Relaxed structures from a DFT study of C2H4 adsorbed on dried amorphous SiO2, with strained, exposed Si and 1.4 free OH per nm²

They can include metastable forms and reference structures, such as a clean host or a free molecule. Learned potentials proposed many of the starting structures, and made any amorphous part.

A slab (C2H12O58Si29), relaxed in r2SCAN+rVV10 with the first 34 atoms held:
101
Lattice="12.0481 0 0 -0.1842 12.0409 0 0 0 31" pbc="T T F"
H 6.495 8.504 5
H 1.397 2.37 5.221
H 5.891 4.253 5.189
H 11.44 11.547 5.236
O 0.269 11.591 5.618
O 0.771 2.226 5.933
O 8.161 3.645 6.092
H 10.633 4.226 6.212
Si 6.606 3.958 6.436
Si 6.571 8.685 6.449
Si 0.771 0.764 6.654
O 7.192 10.182 6.744
H 2.94 4.14 6.884
Si 9.444 3.98 7.027
O 5.941 2.668 7.147
O 7.549 7.546 7.092
O 5.076 8.57 7.086
O 2.237 0.405 7.21
O 6.488 5.182 7.481
O 9.145 0.083 7.704
O 11.695 0.874 7.784
O 9.067 5.368 7.81
O 3.884 10.753 7.875
O 9.703 2.679 7.951
Si 7.654 6.183 7.968
Si 7.948 10.878 8
Si 3.326 0.06 8.346
Si 10.2 1.178 8.301
Si 4.285 9.267 8.312
O 8.806 9.659 8.647
O 2.967 8.441 8.835
O 6.863 11.426 9.101
O 5.329 9.28 9.562
O 2.308 11.819 9.685
Si 2.98 4.294 8.354
O 3.074 5.886 8.521
Si 5.341 2.506 8.634
O 4.484 1.143 8.652
O 4.335 3.698 9.008
O 1.746 3.639 9.202
O 6.592 2.647 9.647
O 7.397 6.4 9.554
Si 2.859 7.04 9.602
O 10.467 1.078 9.869
O 1.402 6.79 10.268
Si 9.108 9.526 10.278
O 9.171 3.247 10.538
O 4.092 7.123 10.668
O 10.522 10.169 10.728
Si 7.07 11.623 10.682
Si 7.737 2.516 10.755
Si 1.372 3.323 10.762
O 9.014 7.995 10.785
O 8.119 0.938 10.851
Si 10.458 2.3 10.92
O 11.813 3.159 10.879
Si 7.744 7.002 11.019
Si 5.052 8.419 10.953
O 7.949 10.335 11.084
Si 2.029 0.295 11.161
O 2.098 1.935 11.229
O 6.448 7.851 11.521
O 0.311 11.919 11.493
O 5.792 11.93 11.642
O 1.788 4.629 11.671
Si 1.209 6.168 11.759
O 4.319 9.385 12.015
Si 11.334 10.766 12.008
O 8.075 5.882 12.143
O 7.22 2.966 12.191
O 10.21 1.602 12.336
O 2.823 11.636 12.253
H 4.998 5.125 12.377
O 11.75 6.109 12.356
O 0.223 9.569 12.565
O 1.938 7.328 12.663
Si 3.613 10.438 13.022
O 10.259 11.337 13.142
Si 9.332 0.524 13.227
Si 6.262 0.081 13.277
O 7.695 11.721 13.308
C 4.641 4.918 13.381
Si 1.199 8.587 13.414
H 4.581 3.874 13.671
Si 7.541 2.648 13.754
Si 8.277 5.699 13.768
H 4.285 6.931 13.891
O 2.477 9.558 13.869
O 4.853 11.177 13.862
O 6.256 1.579 13.989
Si 11.421 6.35 13.956
O 9.818 6.128 14.114
C 4.264 5.891 14.202
O 8.822 1.743 14.251
O 7.856 4.168 14.274
O 0.102 7.785 14.367
H 6.421 6.521 14.605
O 7.362 6.739 14.592
O 0.135 5.262 14.888
H 11.755 4.412 15.013
H 3.882 5.685 15.195

A slab (C2H12O58Si29), relaxed in r2SCAN+rVV10 with the first 34 atoms held:
101
Lattice="12.0481 0 0 -0.1842 12.0409 0 0 0 31" pbc="T T F"
H 6.495 8.504 5
H 1.397 2.37 5.221
H 5.891 4.253 5.189
H 11.44 11.547 5.236
O 0.269 11.591 5.618
O 0.771 2.226 5.933
O 8.161 3.645 6.092
H 10.633 4.226 6.212
Si 6.606 3.958 6.436
Si 6.571 8.685 6.449
Si 0.771 0.764 6.654
O 7.192 10.182 6.744
H 2.94 4.14 6.884
Si 9.444 3.98 7.027
O 5.941 2.668 7.147
O 7.549 7.546 7.092
O 5.076 8.57 7.086
O 2.237 0.405 7.21
O 6.488 5.182 7.481
O 9.145 0.083 7.704
O 11.695 0.874 7.784
O 9.067 5.368 7.81
O 3.884 10.753 7.875
O 9.703 2.679 7.951
Si 7.654 6.183 7.968
Si 7.948 10.878 8
Si 3.326 0.06 8.346
Si 10.2 1.178 8.301
Si 4.285 9.267 8.312
O 8.806 9.659 8.647
O 2.967 8.441 8.835
O 6.863 11.426 9.101
O 5.329 9.28 9.562
O 2.308 11.819 9.685
Si 2.98 4.294 8.354
O 3.075 5.886 8.52
Si 5.341 2.506 8.634
O 4.484 1.143 8.652
O 4.335 3.698 9.008
O 1.746 3.639 9.202
O 6.592 2.647 9.647
O 7.397 6.4 9.554
Si 2.86 7.04 9.602
O 10.467 1.078 9.869
O 1.402 6.79 10.267
Si 9.108 9.526 10.278
O 9.171 3.247 10.538
O 4.092 7.123 10.668
O 10.522 10.17 10.728
Si 7.07 11.623 10.682
Si 7.738 2.517 10.755
Si 1.373 3.324 10.762
O 9.015 7.995 10.785
O 8.119 0.938 10.851
Si 10.458 2.3 10.92
O 11.813 3.159 10.879
Si 7.744 7.003 11.019
Si 5.052 8.419 10.953
O 7.949 10.335 11.084
Si 2.029 0.295 11.16
O 2.098 1.935 11.228
O 6.448 7.851 11.521
O 0.311 11.92 11.493
O 5.791 11.93 11.642
O 1.788 4.629 11.671
Si 1.209 6.168 11.758
O 4.319 9.385 12.015
Si 11.334 10.767 12.008
O 8.076 5.883 12.144
O 7.22 2.967 12.19
O 10.21 1.603 12.336
O 2.823 11.636 12.252
H 5.01 5.108 12.372
O 11.75 6.109 12.355
O 0.223 9.57 12.565
O 1.937 7.329 12.662
Si 3.613 10.438 13.022
O 10.258 11.338 13.141
Si 9.331 0.525 13.227
Si 6.262 0.082 13.277
O 7.695 11.722 13.308
C 4.644 4.923 13.377
Si 1.199 8.588 13.414
H 4.571 3.885 13.686
Si 7.54 2.649 13.753
Si 8.278 5.699 13.768
H 4.304 6.948 13.847
O 2.477 9.559 13.869
O 4.853 11.178 13.862
O 6.255 1.579 13.988
Si 11.422 6.349 13.955
O 9.819 6.126 14.115
C 4.27 5.914 14.177
O 8.822 1.744 14.25
O 7.854 4.169 14.274
O 0.102 7.785 14.366
H 6.424 6.528 14.602
O 7.365 6.741 14.593
O 0.138 5.261 14.886
H 11.759 4.412 15.011
H 3.879 5.73 15.171

A slab (C2H12O58Si29), relaxed in r2SCAN+rVV10 with the first 34 atoms held:
101
Lattice="12.0481 0 0 -0.1842 12.0409 0 0 0 31" pbc="T T F"
H 6.495 8.504 5
H 1.397 2.37 5.221
H 5.891 4.253 5.189
H 11.44 11.547 5.236
O 0.269 11.591 5.618
O 0.771 2.226 5.933
O 8.161 3.645 6.092
H 10.633 4.226 6.212
Si 6.606 3.958 6.436
Si 6.571 8.685 6.449
Si 0.771 0.764 6.654
O 7.192 10.182 6.744
H 2.94 4.14 6.884
Si 9.444 3.98 7.027
O 5.941 2.668 7.147
O 7.549 7.546 7.092
O 5.076 8.57 7.086
O 2.237 0.405 7.21
O 6.488 5.182 7.481
O 9.145 0.083 7.704
O 11.695 0.874 7.784
O 9.067 5.368 7.81
O 3.884 10.753 7.875
O 9.703 2.679 7.951
Si 7.654 6.183 7.968
Si 7.948 10.878 8
Si 3.326 0.06 8.346
Si 10.2 1.178 8.301
Si 4.285 9.267 8.312
O 8.806 9.659 8.647
O 2.967 8.441 8.835
O 6.863 11.426 9.101
O 5.329 9.28 9.562
O 2.308 11.819 9.685
Si 2.978 4.29 8.355
O 3.064 5.882 8.524
Si 5.342 2.505 8.634
O 4.484 1.142 8.651
O 4.335 3.697 9.008
O 1.745 3.631 9.201
O 6.594 2.638 9.645
O 7.393 6.401 9.553
Si 2.862 7.041 9.603
O 10.455 1.07 9.869
O 1.404 6.809 10.273
Si 9.112 9.525 10.276
O 9.166 3.239 10.55
O 4.099 7.118 10.663
O 10.527 10.162 10.726
Si 7.067 11.618 10.683
Si 7.728 2.516 10.766
Si 1.362 3.317 10.759
O 9.015 7.994 10.783
O 8.107 0.936 10.875
Si 10.452 2.289 10.927
O 11.806 3.149 10.869
Si 7.743 7.003 11.014
Si 5.053 8.417 10.953
O 7.955 10.334 11.083
Si 2.029 0.29 11.163
O 2.093 1.932 11.232
O 6.455 7.864 11.525
O 0.315 11.905 11.5
O 5.788 11.908 11.645
O 1.772 4.63 11.663
Si 1.201 6.17 11.754
O 4.311 9.38 12.009
Si 11.334 10.755 12.012
O 8.076 5.893 12.145
O 7.198 2.98 12.191
O 10.218 1.578 12.336
O 11.739 6.128 12.343
O 2.828 11.635 12.255
O 0.218 9.546 12.562
H 4.713 5.265 12.745
O 1.947 7.298 12.688
H 4.143 3.512 12.837
Si 3.61 10.431 13.021
O 10.25 11.318 13.142
Si 9.322 0.514 13.226
Si 6.261 0.065 13.28
O 7.691 11.69 13.322
C 4.468 4.404 13.359
Si 1.203 8.575 13.416
Si 7.515 2.653 13.753
Si 8.271 5.683 13.766
Si 11.409 6.341 13.946
O 2.471 9.554 13.866
O 4.855 11.156 13.867
O 6.246 1.561 13.981
O 9.804 6.167 14.105
O 8.797 1.737 14.229
O 7.874 4.166 14.276
O 0.109 7.773 14.378
H 7.366 7.576 14.532
O 7.246 6.626 14.595
C 4.566 4.44 14.683
O 0.002 5.16 14.852
H 0.912 5.252 15.139
H 4.912 5.326 15.2
H 4.324 3.572 15.287

A slab (C2H12O58Si29), relaxed in r2SCAN+rVV10 with the first 34 atoms held:
101
Lattice="12.0481 0 0 -0.1842 12.0409 0 0 0 31" pbc="T T F"
H 6.495 8.504 5
H 1.397 2.37 5.221
H 5.891 4.253 5.189
H 11.44 11.547 5.236
O 0.269 11.591 5.618
O 0.771 2.226 5.933
O 8.161 3.645 6.092
H 10.633 4.226 6.212
Si 6.606 3.958 6.436
Si 6.571 8.685 6.449
Si 0.771 0.764 6.654
O 7.192 10.182 6.744
H 2.94 4.14 6.884
Si 9.444 3.98 7.027
O 5.941 2.668 7.147
O 7.549 7.546 7.092
O 5.076 8.57 7.086
O 2.237 0.405 7.21
O 6.488 5.182 7.481
O 9.145 0.083 7.704
O 11.695 0.874 7.784
O 9.067 5.368 7.81
O 3.884 10.753 7.875
O 9.703 2.679 7.951
Si 7.654 6.183 7.968
Si 7.948 10.878 8
Si 3.326 0.06 8.346
Si 10.2 1.178 8.301
Si 4.285 9.267 8.312
O 8.806 9.659 8.647
O 2.967 8.441 8.835
O 6.863 11.426 9.101
O 5.329 9.28 9.562
O 2.308 11.819 9.685
Si 2.933 4.269 8.357
O 2.966 5.868 8.482
O 4.484 1.149 8.652
Si 5.34 2.52 8.657
O 4.313 3.709 8.994
O 1.715 3.596 9.227
O 7.36 6.431 9.537
Si 2.858 7.019 9.58
O 6.523 2.657 9.774
O 10.336 1.036 9.883
Si 9.221 9.532 10.23
O 1.433 6.803 10.322
O 4.171 7.021 10.554
O 9.072 3.178 10.697
O 9.056 8.006 10.708
O 10.666 10.1 10.652
Si 7.079 11.542 10.679
Si 1.313 3.268 10.785
O 11.752 3.049 10.903
Si 5.027 8.37 10.904
Si 10.372 2.214 10.996
Si 7.605 2.528 10.972
Si 7.751 7.082 10.956
O 8.134 10.395 11.048
O 7.915 0.926 11.084
Si 2.061 0.258 11.188
O 2.081 1.901 11.258
O 6.465 7.938 11.511
O 0.358 11.854 11.546
O 5.774 11.489 11.624
O 1.702 4.586 11.691
Si 1.222 6.155 11.802
O 4.118 9.221 11.913
Si 11.395 10.664 12
O 8.109 6.016 12.107
O 2.885 11.589 12.263
O 10.168 1.438 12.38
O 7.135 2.991 12.444
O 11.773 6.206 12.418
O 0.284 9.447 12.523
O 2.026 7.245 12.728
Si 3.587 10.302 12.987
O 10.261 11.17 13.105
Si 9.272 0.316 13.215
Si 6.085 11.675 13.241
Si 1.283 8.536 13.433
O 7.704 11.38 13.359
Si 8.423 6.229 13.693
O 6.051 1.117 13.835
Si 7.223 2.266 13.926
O 9.788 7.099 13.85
H 6.648 7.566 13.947
O 2.483 9.528 13.918
O 4.898 10.748 13.87
Si 11.334 6.626 13.956
O 8.648 1.484 14.237
O 8.695 4.789 14.399
O 7.183 6.946 14.447
O 0.269 7.822 14.492
H 6.025 4.119 14.921
H 10.789 4.739 14.915
O 11.51 5.378 14.969
C 6.848 3.48 15.258
C 8.06 4.324 15.605
H 6.496 2.946 16.146
H 8.804 3.724 16.134
H 7.789 5.176 16.233
